Relaxed surfaces of SiCGa3N3 (Pmn21)

Miller indices refer to the conventional cell with roughly a = 3.1 Å, b = 10.9 Å, c = 5.1 Å. A slab's termination, or an adsorbate's site, needn't be the most stable one. Unless it was free, the lattice is the bulk crystal's, which may come from another functional.

A (010) slab (2 C, 6 Ga, 6 N and 2 Si atoms), relaxed in r2SCAN with the first 8 atoms held:
16
Lattice="3.1454 0 0 0 5.1475 0 0 0 23.0865" pbc="T T F"
N 1.573 3.163 9.739
Ga 1.573 5.106 9.784
Ga 0 2.585 10.732
N 0 0.59 10.752
Si 0 0.075 12.476
C 0 3.335 12.594
C 1.573 0.762 13.262
Si 1.573 2.649 13.38
N 0 3.169 6.982
Ga 0 4.955 7.244
Ga 1.573 2.57 7.827
N 1.573 0.628 7.913
N 1.573 3.186 15.137
Ga 1.573 0.028 15.217
Ga 0 2.363 15.846
N 0 0.577 16.131

A (120) slab (8 C, 24 Ga, 24 N and 8 Si atoms), relaxed in r2SCAN:
64
Lattice="5.1475 0 0 0 12.6099 0 0 0 23.1481" pbc="T T F"
N 0.602 7.478 7.018
N 0.603 10.672 7.036
N 0.634 1.266 7.113
C 0.81 4.212 7.138
Ga 2.396 7.447 7.23
Ga 2.462 1.261 7.304
Ga 2.397 10.644 7.262
Si 2.506 4.294 7.375
N 3.211 5.828 7.849
Ga 0.04 5.851 7.785
Ga 5.138 9.068 7.811
Ga 5.142 12.257 7.834
Si 0.126 2.721 7.915
N 3.198 9.035 7.875
N 3.202 12.224 7.888
C 3.391 2.827 8.021
C 0.767 2.641 9.736
Si 2.642 2.745 9.815
N 0.587 5.908 9.758
Ga 2.515 5.871 9.786
N 0.591 9.085 9.75
Ga 2.525 9.054 9.779
N 0.597 12.298 9.793
Ga 2.58 12.281 9.821
N 3.175 4.248 10.626
Ga 0.03 4.266 10.618
N 3.171 7.455 10.644
Ga 5.119 7.487 10.638
N 3.175 10.635 10.641
Ga 5.123 10.671 10.64
Si 0.09 1.171 10.658
C 3.349 1.277 10.727
C 0.775 1.077 12.421
Si 2.664 1.183 12.49
N 0.601 4.329 12.508
Ga 2.549 4.292 12.508
N 0.598 7.509 12.504
Ga 2.545 7.477 12.51
N 0.601 10.716 12.522
Ga 2.604 10.698 12.53
Ga 0.006 2.682 13.327
Si 0.068 12.219 13.333
N 3.171 2.666 13.355
N 3.165 5.879 13.398
Ga 5.099 5.91 13.369
N 3.161 9.056 13.39
Ga 5.088 9.093 13.362
C 3.341 12.323 13.412
C 0.818 12.136 15.127
Si 2.7 12.242 15.234
N 0.628 2.74 15.26
Ga 2.568 2.707 15.314
N 0.624 5.929 15.273
Ga 2.564 5.896 15.337
N 0.638 9.136 15.299
Ga 2.614 9.113 15.363
Ga 5.036 1.092 15.844
Si 5.08 10.669 15.773
Ga 4.971 4.32 15.886
Ga 4.97 7.516 15.918
N 3.208 1.088 16.035
C 3.384 10.752 16.01
N 3.176 4.292 16.112
N 3.176 7.486 16.13

A (110) slab (8 C, 24 Ga, 24 N and 8 Si atoms), relaxed in r2SCAN:
64
Lattice="5.1475 0 0 0 11.3723 0 0 0 25.7343" pbc="T T F"
N 0.641 9.349 6.968
Ga 2.482 9.435 7.15
C 3.398 11.034 7.586
N 0.601 6.176 7.679
Si 5.099 10.7 7.729
Ga 2.398 6.212 7.912
N 3.185 7.905 8.107
Ga 5.125 7.895 8.062
N 0.608 3.062 8.473
Ga 2.412 3.08 8.663
Ga 5.138 4.803 8.827
N 3.196 4.794 8.892
Si 2.677 0.04 9.231
C 0.797 11.301 9.239
Ga 0.027 1.721 9.667
N 3.19 1.688 9.714
N 0.591 8.437 9.956
Ga 2.586 8.434 9.982
Si 0.084 10.07 10.503
C 3.346 10.206 10.541
N 0.591 5.287 10.705
Ga 2.528 5.262 10.74
N 3.172 7.019 11.179
Ga 5.125 7.049 11.177
N 0.595 2.186 11.512
Ga 2.533 2.15 11.522
N 3.173 3.918 11.971
Ga 5.122 3.95 11.963
C 0.774 10.397 12.217
Si 2.657 10.51 12.258
Ga 0.018 0.808 12.744
N 3.171 0.788 12.753
N 0.597 7.539 12.982
Ga 2.592 7.519 12.99
Si 0.084 9.189 13.476
C 3.347 9.302 13.517
N 0.599 4.41 13.763
Ga 2.548 4.377 13.771
N 3.169 6.141 14.222
Ga 5.107 6.177 14.212
N 0.599 1.308 14.556
Ga 2.551 1.279 14.558
N 3.165 3.041 15.029
Ga 5.102 3.065 14.994
C 0.772 9.493 15.193
Si 2.658 9.63 15.231
Ga 0.012 11.266 15.752
N 3.165 11.263 15.778
N 0.616 6.639 16.02
Ga 2.6 6.606 16.067
Si 0.104 8.288 16.503
C 3.371 8.398 16.496
N 0.622 3.533 16.842
Ga 2.564 3.524 16.908
Ga 4.986 5.248 17.072
N 3.182 5.265 17.262
N 0.611 0.422 17.627
Ga 2.552 0.432 17.672
Ga 4.972 2.115 17.822
Si 2.526 9 18.005
N 3.175 2.152 18.055
C 0.825 8.665 18.148
Ga 5.056 10.265 18.584
N 3.214 10.35 18.766

A (100) slab (8 C, 24 Ga, 24 N and 8 Si atoms), relaxed in r2SCAN:
64
Lattice="5.1475 0 0 0 10.9287 0 0 0 24.9489" pbc="T T F"
N 0.623 5.966 6.925
N 3.201 7.792 6.928
N 3.217 2.162 6.969
C 0.824 0.367 7.067
Ga 5.066 2.033 7.123
Ga 2.434 6.129 7.132
Ga 5.014 7.644 7.115
Si 2.525 0.644 7.292
N 0.593 3.207 8.497
Ga 2.534 3.181 8.463
N 3.175 4.99 8.494
Ga 5.117 5.019 8.456
N 0.613 8.748 8.526
Ga 2.599 8.744 8.481
Si 0.107 10.463 8.539
C 3.372 10.574 8.578
C 0.768 0.327 10.14
Si 2.652 0.463 10.145
Ga 0.017 2.2 10.111
N 3.162 2.192 10.094
N 0.591 5.945 10.098
Ga 2.537 5.926 10.116
N 3.167 7.748 10.107
Ga 5.112 7.776 10.124
Ga 2.538 3.149 11.673
N 0.593 3.189 11.68
N 3.167 4.977 11.683
Ga 5.112 5.011 11.676
N 0.594 8.746 11.694
Ga 2.591 8.73 11.683
Si 0.082 10.473 11.695
C 3.345 10.593 11.693
C 0.771 0.335 13.256
Si 2.656 0.456 13.254
Ga 0.017 2.199 13.266
N 3.168 2.182 13.255
Ga 2.539 5.917 13.273
N 0.593 5.952 13.265
N 3.167 7.74 13.269
Ga 5.111 7.779 13.275
N 0.593 3.181 14.842
Ga 2.538 3.152 14.825
Ga 5.11 5.003 14.833
Ga 2.59 8.729 14.838
Si 0.078 10.466 14.804
C 3.341 10.602 14.809
N 3.164 4.983 14.851
N 0.588 8.736 14.854
C 0.798 0.354 16.371
Si 2.68 0.466 16.41
N 3.187 2.181 16.423
Ga 0.026 2.185 16.468
N 0.601 5.939 16.455
Ga 2.544 5.909 16.493
N 3.167 7.721 16.452
Ga 5.108 7.748 16.486
Si 5.099 10.285 17.657
Ga 2.44 3.285 17.834
Ga 5.008 4.8 17.817
Ga 2.492 8.895 17.826
C 3.398 10.561 17.882
N 0.628 3.137 18.021
N 3.197 4.963 18.024
N 0.643 8.767 17.98

A (160) slab (14 C, 42 Ga, 42 N and 14 Si atoms), relaxed in r2SCAN:
112
Lattice="5.1475 0 0 0 21.8083 0 0 0 23.6079" pbc="T T F"
N 0.615 1.598 6.982
N 3.182 5.248 6.975
N 3.172 10.67 7.037
N 3.19 21.536 6.974
N 0.616 7.129 7.066
C 0.835 17.763 7.072
Ga 2.424 1.401 7.177
Ga 4.985 5.456 7.22
Ga 2.428 6.923 7.237
N 0.642 12.543 7.219
Ga 4.996 21.734 7.195
Ga 4.974 10.881 7.311
C 3.431 16.104 7.315
Ga 2.491 12.38 7.358
Si 0.035 16.212 7.392
Si 2.538 17.631 7.378
Ga 5.118 2.522 8.53
Ga 2.547 4.322 8.531
Ga 0.019 18.801 8.527
N 3.185 18.779 8.547
Ga 2.54 20.619 8.517
N 3.176 2.498 8.555
N 0.602 4.347 8.597
N 3.183 7.979 8.629
Ga 5.121 8.009 8.63
C 0.806 15.088 8.628
N 0.6 20.645 8.591
N 0.604 9.833 8.745
Ga 2.593 9.815 8.679
Si 0.105 13.364 8.681
Si 2.682 15.144 8.698
C 3.368 13.415 8.81
N 0.591 1.606 10.178
Ga 2.539 1.573 10.173
N 3.168 5.219 10.162
Ga 5.113 5.255 10.218
C 0.773 12.419 10.194
N 3.17 16.039 10.211
Ga 0.017 16.074 10.233
N 0.59 17.943 10.241
Ga 2.533 17.894 10.236
N 3.161 21.531 10.16
Ga 5.108 21.57 10.199
N 0.598 7.103 10.286
Ga 2.593 7.08 10.279
Si 0.087 10.671 10.274
Si 2.658 12.459 10.296
C 3.346 10.713 10.356
N 3.173 2.489 11.74
C 0.776 9.691 11.717
Ga 5.117 2.514 11.766
N 0.604 4.36 11.829
Ga 2.6 4.352 11.806
Si 0.088 7.943 11.792
Si 2.662 9.75 11.815
Ga 0.026 13.34 11.802
N 3.178 13.332 11.779
Ga 2.543 15.179 11.842
N 3.169 18.82 11.8
Ga 5.116 18.839 11.826
N 0.595 20.681 11.808
Ga 2.543 20.662 11.782
C 3.35 8.002 11.89
N 0.599 15.204 11.868
Si 0.084 5.234 13.311
C 0.772 6.979 13.252
Si 2.66 7.022 13.334
Ga 0.019 10.612 13.329
N 3.172 10.59 13.322
Ga 2.591 1.619 13.375
N 0.597 1.654 13.396
C 3.347 5.274 13.414
Ga 2.539 12.438 13.39
N 0.595 12.473 13.446
N 3.165 16.086 13.43
Ga 5.113 16.119 13.435
Ga 2.534 17.931 13.408
N 0.587 17.97 13.448
N 3.163 21.558 13.367
Ga 5.106 21.607 13.372
C 0.795 4.278 14.798
Si 0.109 2.548 14.91
Si 2.679 4.328 14.927
Ga 0.019 7.878 14.929
N 3.178 7.86 14.863
C 3.379 2.605 14.98
N 0.609 9.714 14.979
Ga 2.548 9.683 14.978
N 3.176 13.346 15.011
N 3.174 18.856 15.016
Ga 5.12 13.371 15.077
N 0.603 15.195 15.052
Ga 2.544 15.17 15.077
Ga 5.113 18.882 15.091
N 0.611 20.722 15.061
Ga 2.593 20.7 15.081
Si 5.111 0.061 16.229
Si 2.609 1.481 16.215
C 0.858 1.589 16.293
Ga 5.064 5.313 16.25
Ga 2.4 6.812 16.297
N 3.216 5.15 16.389
Ga 5.002 10.77 16.371
Ga 2.411 12.237 16.388
Ga 4.998 16.292 16.431
Ga 2.423 17.767 16.413
N 3.19 10.564 16.542
C 3.408 21.738 16.536
N 0.598 7.023 16.571
N 0.609 12.444 16.633
N 3.188 16.094 16.625
N 0.617 17.965 16.634
